Relaxed crystal structures

NbCoSb (F-43m), relaxed in r2SCAN:
{"group": "F-43m", "cell": {"a": 5.947}, "sites": [["Co", "4a", 0, 0, 0], ["Nb", "4c", 0.25, 0.25, 0.25], ["Sb", "4d", 0.75, 0.75, 0.75]]}

CoHfTe (F-43m), relaxed in r2SCAN:
{"group": "F-43m", "cell": {"a": 6.054}, "sites": [["Co", "4a", 0, 0, 0], ["Hf", "4c", 0.25, 0.25, 0.25], ["Te", "4d", 0.75, 0.75, 0.75]]}

ScCoSb (F-43m), relaxed in r2SCAN:
{"group": "F-43m", "cell": {"a": 6.1}, "sites": [["Co", "4a", 0, 0, 0], ["Sc", "4c", 0.25, 0.25, 0.25], ["Sb", "4d", 0.75, 0.75, 0.75]]}

WCoSn (F-43m), relaxed in r2SCAN:
{"group": "F-43m", "cell": {"a": 5.862}, "sites": [["Co", "4a", 0, 0, 0], ["W", "4c", 0.25, 0.25, 0.25], ["Sn", "4d", 0.75, 0.75, 0.75]]}

CoTiTe (F-43m), relaxed in r2SCAN:
{"group": "F-43m", "cell": {"a": 5.882}, "sites": [["Co", "4a", 0, 0, 0], ["Ti", "4c", 0.25, 0.25, 0.25], ["Te", "4d", 0.75, 0.75, 0.75]]}

CoTiSe (R3m), relaxed in r2SCAN:
{"group": "R3m", "cell": {"a": 3.898, "c": 10.301}, "sites": [["Co", "3a", 0, 0, 0], ["Ti", "3a", 0, 0, 0.2416], ["Se", "3a", 0, 0, 0.7415]]}

CoTiSe (F-43m), no spin, relaxed in r2SCAN:
{"group": "F-43m", "cell": {"a": 5.625}, "sites": [["Co", "4a", 0, 0, 0], ["Ti", "4c", 0.25, 0.25, 0.25], ["Se", "4d", 0.75, 0.75, 0.75]]}

TiCoPo (F-43m), relaxed in r2SCAN:
{"group": "F-43m", "cell": {"a": 6.08}, "sites": [["Co", "4a", 0, 0, 0], ["Ti", "4c", 0.25, 0.25, 0.25], ["Po", "4d", 0.75, 0.75, 0.75]]}

CoScI (F-43m), relaxed in r2SCAN:
{"group": "F-43m", "cell": {"a": 6.137}, "sites": [["Co", "4a", 0, 0, 0], ["Sc", "4c", 0.25, 0.25, 0.25], ["I", "4d", 0.75, 0.75, 0.75]]}

FeScI (F-43m), no spin, relaxed in r2SCAN:
{"group": "F-43m", "cell": {"a": 6.01}, "sites": [["Fe", "4a", 0, 0, 0], ["Sc", "4c", 0.25, 0.25, 0.25], ["I", "4d", 0.75, 0.75, 0.75]]}

VCoAs (F-43m), relaxed in r2SCAN:
{"group": "F-43m", "cell": {"a": 5.507}, "sites": [["Co", "4a", 0, 0, 0], ["V", "4c", 0.25, 0.25, 0.25], ["As", "4d", 0.75, 0.75, 0.75]]}

VCoAs (F-43m), relaxed in OFR2:
{"group": "F-43m", "cell": {"a": 5.478}, "sites": [["Co", "4a", 0, 0, 0], ["V", "4c", 0.25, 0.25, 0.25], ["As", "4d", 0.75, 0.75, 0.75]]}

VCoP (F-43m), relaxed in r2SCAN:
{"group": "F-43m", "cell": {"a": 5.339}, "sites": [["Co", "4a", 0, 0, 0], ["V", "4c", 0.25, 0.25, 0.25], ["P", "4d", 0.75, 0.75, 0.75]]}
